Relaxed crystal structures

KNi2Se2 (I4/mmm), relaxed in PBE:
{"group": "I4/mmm", "cell": {"a": 3.962, "c": 13.079}, "sites": [["K", "2a", 0, 0, 0], ["Ni", "4d", 0, 0.5, 0.25], ["Se", "4e", 0, 0, 0.3511]]}

CsNi2Se2 (I4/mmm), relaxed in PBE:
{"group": "I4/mmm", "cell": {"a": 4.022, "c": 14.469}, "sites": [["Cs", "2a", 0, 0, 0], ["Ni", "4d", 0, 0.5, 0.25], ["Se", "4e", 0, 0, 0.3399]]}

CsRh2As2 (I4/mmm), relaxed in PBE:
{"group": "I4/mmm", "cell": {"a": 4.05, "c": 14.942}, "sites": [["Cs", "2a", 0, 0, 0], ["Rh", "4d", 0, 0.5, 0.25], ["As", "4e", 0, 0, 0.3418]]}

CsIr2P2 (I4/mmm), relaxed in PBE:
{"group": "I4/mmm", "cell": {"a": 3.971, "c": 14.532}, "sites": [["Cs", "2a", 0, 0, 0], ["Ir", "4d", 0, 0.5, 0.25], ["P", "4e", 0, 0, 0.3378]]}

CsCo2P2 (I4/mmm), no spin, relaxed in PBE:
{"group": "I4/mmm", "cell": {"a": 3.712, "c": 14.581}, "sites": [["Cs", "2a", 0, 0, 0], ["Co", "4d", 0, 0.5, 0.25], ["P", "4e", 0, 0, 0.3313]]}

CsRh2Se2 (I4/mmm), relaxed in PBE:
{"group": "I4/mmm", "cell": {"a": 4.136, "c": 14.457}, "sites": [["Cs", "2a", 0, 0, 0], ["Rh", "4d", 0, 0.5, 0.25], ["Se", "4e", 0, 0, 0.3457]]}

CsRu2Se2 (I4/mmm), relaxed in PBE:
{"group": "I4/mmm", "cell": {"a": 4.1, "c": 14.486}, "sites": [["Cs", "2a", 0, 0, 0], ["Ru", "4d", 0, 0.5, 0.25], ["Se", "4e", 0, 0, 0.3418]]}

CsRu2As2 (I4/mmm), relaxed in PBE:
{"group": "I4/mmm", "cell": {"a": 4.089, "c": 14.842}, "sites": [["Cs", "2a", 0, 0, 0], ["Ru", "4d", 0, 0.5, 0.25], ["As", "4e", 0, 0, 0.3396]]}

CsOs2P2 (I4/mmm), relaxed in PBE:
{"group": "I4/mmm", "cell": {"a": 4.009, "c": 14.424}, "sites": [["Cs", "2a", 0, 0, 0], ["Os", "4d", 0, 0.5, 0.25], ["P", "4e", 0, 0, 0.3351]]}

CsRh2Si2 (I4/mmm), no spin, relaxed in PBE:
{"group": "I4/mmm", "cell": {"a": 4.129, "c": 14.501}, "sites": [["Cs", "2a", 0, 0, 0], ["Rh", "4d", 0, 0.5, 0.25], ["Si", "4e", 0, 0, 0.3274]]}

CsTc2P2 (I4/mmm), no spin, relaxed in PBE:
{"group": "I4/mmm", "cell": {"a": 3.87, "c": 15.358}, "sites": [["Cs", "2a", 0, 0, 0], ["Tc", "4d", 0, 0.5, 0.25], ["P", "4e", 0, 0, 0.3437]]}

RbRu2P2 (I4/mmm), relaxed in PBE:
{"group": "I4/mmm", "cell": {"a": 4.055, "c": 13.338}, "sites": [["Rb", "2a", 0, 0, 0], ["Ru", "4d", 0, 0.5, 0.25], ["P", "4e", 0, 0, 0.3336]]}
